Relaxed structures from a DFT study of RuCp2 adsorbed on Si(111), with one H on each top Si atom

They can include metastable forms and reference structures, such as a clean host or a free molecule. Learned potentials proposed many of the starting structures, and made any amorphous part.

A slab (C10H28RuSi54), relaxed in r2SCAN+rVV10 with the first 27 atoms held:
93
Lattice="11.531 0 0 -5.7655 9.9862 0 0 0 31" pbc="T T F"
H 1.922 1.11 5
H 5.766 1.11 5
H 9.609 1.11 5
H 0 4.438 5
H 3.844 4.438 5
H 7.687 4.438 5
H -1.922 7.767 5
H 1.922 7.767 5
H 5.766 7.767 5
Si 1.922 1.11 6.496
Si 5.766 1.11 6.496
Si 9.609 1.11 6.496
Si 0 4.438 6.496
Si 3.844 4.438 6.496
Si 7.687 4.438 6.496
Si -1.922 7.767 6.496
Si 1.922 7.767 6.496
Si 5.766 7.767 6.496
Si 0 0 7.28
Si 3.844 0 7.28
Si 7.687 0 7.28
Si -1.922 3.329 7.28
Si 1.922 3.329 7.28
Si 5.766 3.329 7.28
Si -3.844 6.657 7.28
Si 0 6.657 7.28
Si 3.844 6.657 7.28
Si 0.001 0.001 9.627
Si 3.845 0 9.629
Si 7.687 -0.001 9.629
Si -1.921 3.329 9.63
Si 1.922 3.329 9.631
Si 5.765 3.328 9.629
Si -3.842 6.657 9.627
Si 0 6.657 9.631
Si 3.843 6.657 9.628
Si 0.001 2.218 10.418
Si 3.844 2.219 10.419
Si 7.688 2.218 10.414
Si -1.922 5.548 10.42
Si 1.923 5.548 10.42
Si 5.767 5.548 10.411
Si -3.843 8.876 10.409
Si 0.001 8.875 10.419
Si 3.846 8.876 10.411
Si 0.003 2.218 12.771
Si 3.844 2.218 12.772
Si 7.686 2.217 12.764
Si -1.92 5.548 12.773
Si 1.921 5.546 12.773
Si 5.768 5.55 12.76
Si -3.843 8.876 12.757
Si 0 8.876 12.772
Si 3.848 8.876 12.76
Si 1.924 1.103 13.53
Si 5.767 1.109 13.533
Si 9.609 1.107 13.525
Si -0.001 4.435 13.536
Si 3.85 4.441 13.525
Si 7.686 4.436 13.525
Si -1.926 7.77 13.531
Si 1.929 7.769 13.525
Si 5.77 7.768 13.526
H 1.928 1.084 15.025
H 5.771 1.111 15.029
H 9.595 1.098 15.021
H -0.004 4.429 15.031
H 7.669 4.428 15.021
H 3.872 4.452 15.021
H -1.942 7.785 15.025
H 1.951 7.782 15.021
H 5.77 7.768 15.022
H 0.25 6.693 16.244
H 2.098 3.527 16.278
H -0.236 2.179 16.43
H -2.081 5.34 16.411
C 1.581 3.252 17.185
C -1.482 5.68 17.243
C -0.249 6.396 17.154
C 0.346 2.538 17.265
Ru 0.097 4.503 18.178
C 2.018 3.531 18.515
C 0.208 6.658 18.481
C 0.019 2.377 18.646
C -1.788 5.499 18.626
H 1.11 7.186 18.748
H 2.921 4.055 18.789
H -0.852 1.874 19.037
H -2.657 4.999 19.023
C 1.053 2.99 19.419
C -0.743 6.104 19.392
H 1.1 3.035 20.496
H -0.683 6.139 20.468

A slab (C10H28RuSi54), relaxed in r2SCAN+rVV10 with the first 27 atoms held:
93
Lattice="11.531 0 0 -5.7655 9.9862 0 0 0 31" pbc="T T F"
H 1.922 1.11 5
H 5.766 1.11 5
H 9.609 1.11 5
H 0 4.438 5
H 3.844 4.438 5
H 7.687 4.438 5
H -1.922 7.767 5
H 1.922 7.767 5
H 5.766 7.767 5
Si 1.922 1.11 6.496
Si 5.766 1.11 6.496
Si 9.609 1.11 6.496
Si 0 4.438 6.496
Si 3.844 4.438 6.496
Si 7.687 4.438 6.496
Si -1.922 7.767 6.496
Si 1.922 7.767 6.496
Si 5.766 7.767 6.496
Si 0 0 7.28
Si 3.844 0 7.28
Si 7.687 0 7.28
Si -1.922 3.329 7.28
Si 1.922 3.329 7.28
Si 5.766 3.329 7.28
Si -3.844 6.657 7.28
Si 0 6.657 7.28
Si 3.844 6.657 7.28
Si 3.845 0 9.631
Si 11.53 -0.001 9.628
Si -1.922 3.328 9.627
Si 1.923 3.327 9.628
Si 5.764 3.327 9.631
Si 0 6.658 9.628
Si 3.844 6.657 9.629
Si 7.687 6.656 9.628
Si 1.921 9.985 9.63
Si 0 2.219 10.412
Si 3.843 2.218 10.422
Si 7.688 2.218 10.415
Si -1.921 5.546 10.412
Si 1.921 5.546 10.411
Si 5.766 5.546 10.417
Si -3.844 8.875 10.411
Si 0 8.874 10.422
Si 3.844 8.876 10.417
Si 0 2.22 12.762
Si 3.845 2.218 12.777
Si 7.687 2.217 12.766
Si -1.92 5.545 12.762
Si 1.922 5.546 12.759
Si 5.765 5.546 12.77
Si -3.847 8.873 12.76
Si 0.002 8.875 12.776
Si 3.843 8.874 12.769
Si 1.918 1.104 13.524
Si 5.769 1.108 13.536
Si 9.612 1.109 13.525
Si 0.003 4.438 13.528
Si 3.841 4.44 13.532
Si 7.691 4.437 13.525
Si -1.927 7.763 13.524
Si 1.925 7.759 13.531
Si 5.766 7.765 13.531
H 1.894 1.089 15.02
H 5.78 1.112 15.031
H 9.623 1.118 15.021
H 0.004 4.438 15.024
H 7.703 4.442 15.022
H 3.832 4.458 15.026
H 1.937 7.742 15.025
H -1.951 7.75 15.02
H 5.771 7.768 15.027
H 3.687 2.006 16.23
H -0.239 8.822 16.227
H 7.851 0.186 16.47
H 6.015 3.352 16.47
C 4.174 2.273 17.155
C 0.233 9.112 17.153
C 5.406 2.984 17.282
C 1.463 9.827 17.282
Ru 5.625 1.011 18.183
C 3.694 1.98 18.467
C -0.26 8.84 18.465
C 7.497 0.01 18.675
H 2.783 1.454 18.706
C 5.688 3.132 18.675
H -1.17 8.31 18.703
H 8.355 0.507 19.099
H 6.547 3.629 19.098
C 4.63 2.512 19.407
C 0.666 9.386 19.406
H 4.55 2.457 20.482
H 0.578 9.343 20.48

A slab (C10H28RuSi54), relaxed in r2SCAN+rVV10 with the first 27 atoms held:
93
Lattice="11.531 0 0 -5.7655 9.9862 0 0 0 31" pbc="T T F"
H 1.922 1.11 5
H 5.766 1.11 5
H 9.609 1.11 5
H 0 4.438 5
H 3.844 4.438 5
H 7.687 4.438 5
H -1.922 7.767 5
H 1.922 7.767 5
H 5.766 7.767 5
Si 1.922 1.11 6.496
Si 5.766 1.11 6.496
Si 9.609 1.11 6.496
Si 0 4.438 6.496
Si 3.844 4.438 6.496
Si 7.687 4.438 6.496
Si -1.922 7.767 6.496
Si 1.922 7.767 6.496
Si 5.766 7.767 6.496
Si 0 0 7.28
Si 3.844 0 7.28
Si 7.687 0 7.28
Si -1.922 3.329 7.28
Si 1.922 3.329 7.28
Si 5.766 3.329 7.28
Si -3.844 6.657 7.28
Si 0 6.657 7.28
Si 3.844 6.657 7.28
Si 0 0 9.627
Si 3.845 -0.001 9.628
Si 7.686 -0.001 9.63
Si -1.922 3.328 9.628
Si 1.922 3.33 9.628
Si 5.766 3.329 9.629
Si 0.001 6.658 9.631
Si 3.843 6.657 9.631
Si 7.686 6.657 9.628
Si 0.001 2.218 10.412
Si 3.843 2.218 10.411
Si 7.688 2.218 10.417
Si -1.922 5.547 10.412
Si 1.922 5.547 10.423
Si 5.766 5.548 10.417
Si -3.843 8.877 10.412
Si -0.001 8.876 10.422
Si 3.845 8.877 10.415
Si 0.002 2.217 12.762
Si 3.844 2.219 12.759
Si 7.687 2.218 12.769
Si -1.924 5.545 12.761
Si 1.924 5.549 12.778
Si 5.765 5.546 12.769
Si -3.843 8.878 12.762
Si 0.002 8.877 12.776
Si 3.844 8.876 12.765
Si 1.925 1.11 13.528
Si 5.763 1.113 13.531
Si 9.613 1.109 13.525
Si -0.004 4.435 13.524
Si 3.847 4.432 13.532
Si 7.688 4.437 13.531
Si -1.925 7.763 13.524
Si 1.926 7.769 13.536
Si 5.768 7.768 13.525
H 1.926 1.11 15.024
H 5.755 1.131 15.026
H 9.624 1.113 15.022
H -0.029 4.422 15.02
H 3.86 4.415 15.026
H 7.692 4.439 15.027
H -1.948 7.748 15.02
H 1.937 7.779 15.031
H 5.778 7.776 15.021
H 1.683 5.523 16.205
H -0.152 8.697 16.22
H 7.939 0.049 16.515
H 4.004 6.869 16.501
C 2.142 5.801 17.142
C 0.321 8.95 17.156
C 3.37 6.513 17.299
C 1.552 9.658 17.313
Ru 1.753 7.672 18.19
C 1.628 5.511 18.442
C -0.181 8.64 18.457
H 0.716 4.978 18.659
C 3.616 6.664 18.697
H -1.097 8.113 18.673
C 1.811 9.786 18.712
H 4.468 7.155 19.142
H 8.428 0.291 19.156
C 2.54 6.045 19.404
C 0.74 9.157 19.419
H 2.435 5.987 20.477
H 0.643 9.088 20.491
